Relaxed surfaces of Zr3Y2Rh2 (C2/c)

Miller indices refer to the conventional cell with roughly a = 15.6 Å, b = 6.3 Å, c = 6.7 Å, beta = 95.5°. A slab's termination, or an adsorbate's site, needn't be the most stable one. Unless it was free, the lattice is the bulk crystal's, which may come from another functional.

A (100) slab (8 Rh, 8 Y and 12 Zr atoms), relaxed in r2SCAN:
28
Lattice="6.3012 0 0 0 6.5383 0 0 0 30.1201" pbc="T T F"
Y 4.231 0.588 7.852
Y 2.07 3.857 7.852
Rh 1.958 1.508 9.259
Rh 4.343 4.777 9.259
Zr 5.898 2.673 9.922
Zr 0.403 5.942 9.922
Zr 3.656 0.248 11.052
Zr 2.645 3.518 11.052
Zr 0.674 1.239 12.492
Zr 5.627 4.508 12.492
Rh 4.466 2.189 12.736
Rh 1.835 5.458 12.736
Y 3.582 0.237 14.566
Y 2.72 3.506 14.566
Y 5.87 2.771 15.554
Y 0.431 6.04 15.554
Rh 4.986 0.82 17.385
Rh 1.315 4.089 17.385
Zr 2.477 1.769 17.628
Zr 3.825 5.038 17.628
Zr 5.796 2.76 19.068
Zr 0.505 6.029 19.068
Zr 3.554 0.335 20.199
Zr 2.747 3.605 20.199
Rh 1.193 1.5 20.861
Rh 5.108 4.77 20.861
Y 5.221 2.42 22.269
Y 1.08 5.689 22.269

A (001) slab (8 Rh, 8 Y and 12 Zr atoms), relaxed in r2SCAN:
28
Lattice="6.3012 0 0 3.1506 7.9233 0 0 0 27.5115" pbc="T T F"
Rh 7.738 6.838 7.851
Zr 5.829 1.306 8.092
Y 2.569 3.755 8.371
Zr 2.74 0.385 8.997
Y 5.907 4.949 9.147
Rh 4.412 2.276 9.898
Zr 8.702 7.015 10.19
Zr 6.979 1.968 10.866
Rh 5.014 6.879 10.952
Y 3.486 4.152 11.694
Zr 3.558 0.758 12.128
Y 6.654 5.165 12.533
Zr 3.851 7.383 13.239
Rh 1.73 2.405 13.335
Rh 7.721 7.266 14.176
Zr 5.601 2.289 14.273
Y 2.798 4.506 14.979
Zr 2.743 0.989 15.383
Y 5.966 5.519 15.817
Rh 4.438 2.792 16.56
Zr 8.773 7.704 16.646
Zr 7.051 2.656 17.322
Rh 5.04 7.395 17.614
Y 3.545 4.722 18.364
Zr 3.561 1.363 18.514
Y 6.883 5.916 19.14
Zr 0.472 0.441 19.42
Rh 1.714 2.833 19.661

A (111) slab (12 Rh, 12 Y and 18 Zr atoms), relaxed in r2SCAN with the first 14 atoms held:
42
Lattice="8.5268 0 0 -1.7869 8.9029 0 0 0 27.4683" pbc="T T F"
Y -0.571 5.672 11.933
Zr 2.298 7.714 12.039
Zr 4.774 2.056 12.395
Zr 2.554 4.355 13.212
Rh 5.724 4.515 13.242
Rh 6.479 0.301 13.496
Y -0.541 2.701 13.521
Y -0.787 8.358 13.947
Rh 2.507 1.856 13.972
Rh 1.475 6.544 14.226
Zr 4.645 6.704 14.257
Zr 4.212 0.101 15.073
Zr 4.901 3.345 15.429
Y -0.757 5.387 15.535
Y 1.858 1.743 7.685
Zr 5.495 3.595 8.051
Zr 5.204 7.146 8.225
Rh 8.025 0.598 8.946
Y -0.033 7.645 9.173
Zr 4.974 0.591 9.346
Rh 6.794 5.404 9.326
Y 1.48 4.563 9.413
Rh 3.702 2.802 9.696
Rh 3.043 6.947 9.663
Zr 7.127 2.67 10.29
Zr 4.638 5.112 10.839
Y 1.662 1.474 11.178
Zr 5.554 8.279 11.164
Y 7.324 0.682 16.29
Zr 1.645 2.781 16.304
Zr 2.561 5.947 16.63
Zr 0.072 8.39 17.178
Rh 4.156 4.112 17.805
Rh 3.497 8.258 17.772
Zr 4.012 1.565 18.122
Rh 0.405 5.655 18.142
Y 5.719 6.496 18.055
Y 7.233 3.415 18.295
Rh 0.961 1.558 18.522
Zr 1.995 3.914 19.244
Zr 1.704 7.464 19.417
Y 7.128 0.413 19.783
